Relaxed structures from a DFT study of acetic acid adsorbed on bare cubic TaN(100), distorted

They can include metastable forms and reference structures, such as a clean host or a free molecule. Learned potentials proposed many of the starting structures, and made any amorphous part.

A slab (2 C, 4 H, 48 N, 2 O and 48 Ta atoms), relaxed in vdW-DF2 with the first 32 atoms held:
104
Lattice="12.7711 0 0 0 12.7711 0 0 0 26.7592" pbc="T T F"
N 0 0 5.146
N 3.193 0 5.146
N 6.385 0 5.146
N 9.578 0 5.146
Ta 1.596 1.596 5.146
Ta 4.789 1.596 5.146
Ta 7.981 1.596 5.146
Ta 11.175 1.596 5.146
N 0 3.193 5.146
N 3.193 3.193 5.146
N 6.385 3.193 5.146
N 9.578 3.193 5.146
Ta 1.596 4.789 5.146
Ta 4.789 4.789 5.146
Ta 7.981 4.789 5.146
Ta 11.175 4.789 5.146
N 0 6.385 5.146
N 3.193 6.385 5.146
N 6.385 6.385 5.146
N 9.578 6.385 5.146
Ta 1.596 7.981 5.146
Ta 4.789 7.981 5.146
Ta 7.981 7.981 5.146
Ta 11.175 7.981 5.146
N 0 9.578 5.146
N 3.193 9.578 5.146
N 6.385 9.578 5.146
N 9.578 9.578 5.146
Ta 1.596 11.175 5.146
Ta 4.789 11.175 5.146
Ta 7.981 11.175 5.146
Ta 11.175 11.175 5.146
N 7.911 4.589 7.227
N 4.701 1.393 7.315
N 8.059 1.686 7.346
N 1.66 1.821 7.321
Ta 9.681 3.308 7.338
N 1.665 4.657 7.328
N 4.843 7.744 7.289
N 11.12 7.909 7.334
N 8 8.114 7.304
Ta 9.634 9.717 7.335
N 1.658 11.004 7.332
N 4.715 11.344 7.34
Ta 9.498 12.634 7.339
Ta 0.169 0.041 7.408
Ta 2.934 0.018 7.371
N 11.125 1.484 7.367
Ta 3.452 3.211 7.36
Ta 6.21 3.154 7.372
N 4.824 4.962 7.383
N 11.238 4.982 7.373
Ta 9.448 6.295 7.376
Ta 0.178 6.429 7.391
Ta 3.023 6.411 7.369
N 1.662 8.168 7.354
Ta 3.405 9.541 7.37
Ta 6.218 9.545 7.45
N 7.874 11.026 7.412
N 11.267 11.335 7.387
Ta 12.727 3.224 7.489
Ta 12.729 9.602 7.506
Ta 6.421 12.762 7.499
Ta 6.569 6.325 7.57
Ta 7.829 1.447 9.529
Ta 4.92 1.488 9.526
Ta 1.451 1.732 9.533
Ta 11.322 1.773 9.546
Ta 1.451 4.697 9.532
N 3.174 6.396 9.528
N 9.692 6.46 9.537
Ta 4.765 8.149 9.484
Ta 11.309 8.132 9.524
N 3.172 0.025 9.596
N 9.532 0.011 9.597
N 3.197 3.19 9.576
N 9.626 3.225 9.621
Ta 11.337 4.682 9.555
Ta 1.423 8.133 9.559
N 9.608 9.595 9.625
Ta 11.316 11.042 9.576
Ta 1.461 11.09 9.555
Ta 4.915 11.311 9.558
Ta 7.814 11.322 9.588
N 6.437 3.197 9.721
Ta 7.963 4.936 9.726
Ta 7.904 7.842 9.66
N 3.192 9.632 9.703
N 12.724 0.022 9.79
Ta 4.905 4.835 9.792
N 0.002 6.423 9.775
N 6.218 6.478 9.809
N 6.408 9.596 9.857
N 6.355 0.027 10.304
N 0.022 3.21 10.294
N -0.001 9.609 10.307
O 4.632 4.737 11.743
O 8.055 7.155 11.735
C 8.08 5.852 11.757
H 4.948 5.419 12.355
H 8.966 4.466 13.141
C 8.173 5.22 13.126
H 7.24 4.683 13.34
H 8.351 5.962 13.908

A slab (48 N and 48 Ta atoms), relaxed in rev-vdW-DF2 with the first 32 atoms held:
96
Lattice="12.4534 0 0 0 12.4534 0 0 0 26.0936" pbc="T T F"
N 0 0 5.018
N 3.113 0 5.018
N 6.226 0 5.018
N 9.339 0 5.018
Ta 1.557 1.557 5.018
Ta 4.67 1.557 5.018
Ta 7.783 1.557 5.018
Ta 10.897 1.557 5.018
N 0 3.113 5.018
N 3.113 3.113 5.018
N 6.226 3.113 5.018
N 9.339 3.113 5.018
Ta 1.557 4.67 5.018
Ta 4.67 4.67 5.018
Ta 7.783 4.67 5.018
Ta 10.897 4.67 5.018
N 0 6.226 5.018
N 3.113 6.226 5.018
N 6.226 6.226 5.018
N 9.339 6.226 5.018
Ta 1.557 7.783 5.018
Ta 4.67 7.783 5.018
Ta 7.783 7.783 5.018
Ta 10.897 7.783 5.018
N 0 9.339 5.018
N 3.113 9.339 5.018
N 6.226 9.339 5.018
N 9.339 9.339 5.018
Ta 1.557 10.897 5.018
Ta 4.67 10.897 5.018
Ta 7.783 10.897 5.018
Ta 10.897 10.897 5.018
N 4.646 1.376 7.15
N 4.646 11.077 7.149
Ta 0.129 0 7.242
Ta 2.932 -0.001 7.177
Ta 9.194 0 7.162
N 10.887 1.387 7.164
N 1.581 1.738 7.15
N 7.793 1.726 7.165
Ta 3.296 3.113 7.177
Ta 6.097 3.113 7.239
Ta 9.485 3.113 7.162
N 1.58 4.488 7.15
N 7.793 4.5 7.165
N 10.887 4.839 7.164
N 4.645 4.85 7.15
Ta 0.129 6.226 7.242
Ta 2.932 6.226 7.177
Ta 9.194 6.226 7.162
N 4.645 7.602 7.15
N 10.887 7.614 7.164
N 1.581 7.965 7.15
N 7.793 7.952 7.165
Ta 3.297 9.34 7.177
Ta 6.097 9.339 7.239
Ta 9.485 9.34 7.161
N 1.581 10.715 7.15
N 7.793 10.727 7.165
N 10.887 11.066 7.164
Ta 6.33 0 7.26
Ta 12.349 3.113 7.261
Ta 6.329 6.226 7.259
Ta 12.349 9.34 7.26
Ta 4.754 1.543 9.264
Ta 7.688 1.477 9.275
Ta 1.472 1.563 9.265
Ta 10.99 1.632 9.273
Ta 10.989 4.595 9.273
Ta 1.473 4.663 9.265
Ta 4.755 4.685 9.264
Ta 7.688 4.749 9.275
Ta 7.689 7.703 9.275
Ta 1.473 7.789 9.265
Ta 4.755 7.768 9.265
Ta 10.989 7.858 9.272
Ta 10.99 10.821 9.272
Ta 1.472 10.89 9.265
Ta 4.755 10.91 9.264
Ta 7.688 10.976 9.274
N 3.085 -0.001 9.434
N 9.34 -0.001 9.415
N 3.141 3.113 9.426
N 9.339 3.113 9.411
N 3.085 6.226 9.435
N 9.342 6.226 9.416
N 3.142 9.34 9.426
N 9.339 9.34 9.411
N 12.42 -0.001 9.63
N 6.257 3.113 9.619
N 12.421 6.227 9.628
N 6.257 9.339 9.619
N 6.186 0 9.773
N 0.042 3.113 9.759
N 6.188 6.226 9.776
N 0.042 9.339 9.758

A slab (48 N and 48 Ta atoms), relaxed in vdW-DF2 with the first 32 atoms held:
96
Lattice="12.7711 0 0 0 12.7711 0 0 0 26.7592" pbc="T T F"
N 0 0 5.146
N 3.193 0 5.146
N 6.385 0 5.146
N 9.578 0 5.146
Ta 1.596 1.596 5.146
Ta 4.789 1.596 5.146
Ta 7.981 1.596 5.146
Ta 11.175 1.596 5.146
N 0 3.193 5.146
N 3.193 3.193 5.146
N 6.385 3.193 5.146
N 9.578 3.193 5.146
Ta 1.596 4.789 5.146
Ta 4.789 4.789 5.146
Ta 7.981 4.789 5.146
Ta 11.175 4.789 5.146
N 0 6.385 5.146
N 3.193 6.385 5.146
N 6.385 6.385 5.146
N 9.578 6.385 5.146
Ta 1.596 7.981 5.146
Ta 4.789 7.981 5.146
Ta 7.981 7.981 5.146
Ta 11.175 7.981 5.146
N 0 9.578 5.146
N 3.193 9.578 5.146
N 6.385 9.578 5.146
N 9.578 9.578 5.146
Ta 1.596 11.175 5.146
Ta 4.789 11.175 5.146
Ta 7.981 11.175 5.146
Ta 11.175 11.175 5.146
Ta 9.474 0.088 7.324
N 4.736 1.428 7.328
N 1.649 1.765 7.33
Ta 9.682 3.107 7.325
N 1.658 4.576 7.321
N 4.729 4.989 7.326
Ta 9.515 6.529 7.338
N 4.738 7.809 7.327
N 1.65 8.155 7.327
Ta 9.644 9.435 7.337
N 1.659 10.976 7.323
N 4.728 11.389 7.321
N 11.223 1.413 7.396
N 7.934 1.782 7.398
Ta 3.435 3.206 7.376
Ta 6.215 3.222 7.407
N 8.042 4.702 7.356
N 11.131 4.919 7.357
Ta 0.188 6.358 7.407
Ta 2.954 6.373 7.379
N 11.282 7.828 7.381
N 7.876 8.135 7.377
Ta 3.433 9.591 7.377
Ta 6.199 9.608 7.407
N 8.028 11.045 7.357
N 11.114 11.263 7.355
Ta 0.171 12.743 7.407
Ta 2.95 12.759 7.377
Ta 6.449 0.021 7.495
Ta 12.71 3.173 7.496
Ta 6.435 6.396 7.511
Ta 12.724 9.567 7.51
Ta 4.933 1.5 9.542
Ta 1.451 1.695 9.545
Ta 11.326 4.636 9.543
Ta 1.452 4.662 9.539
Ta 4.945 4.923 9.548
Ta 7.844 4.952 9.544
Ta 4.933 7.89 9.546
Ta 1.456 8.079 9.548
Ta 1.444 11.046 9.546
Ta 11.313 11.013 9.542
Ta 4.935 11.305 9.538
Ta 7.83 11.332 9.544
N 3.181 0.009 9.59
N 9.532 0.004 9.598
Ta 7.833 1.46 9.575
Ta 11.322 1.737 9.573
N 3.205 3.184 9.588
N 9.623 3.192 9.598
N 3.182 6.386 9.594
N 9.556 6.388 9.603
Ta 7.842 7.853 9.569
Ta 11.32 8.112 9.572
N 3.205 9.58 9.594
N 9.605 9.572 9.604
N 6.428 3.216 9.791
N 12.742 6.37 9.795
N 6.415 9.595 9.795
N 12.727 12.751 9.788
N 6.363 0.01 10.292
N 0.022 3.186 10.291
N 6.369 6.401 10.288
N 0.018 9.567 10.291
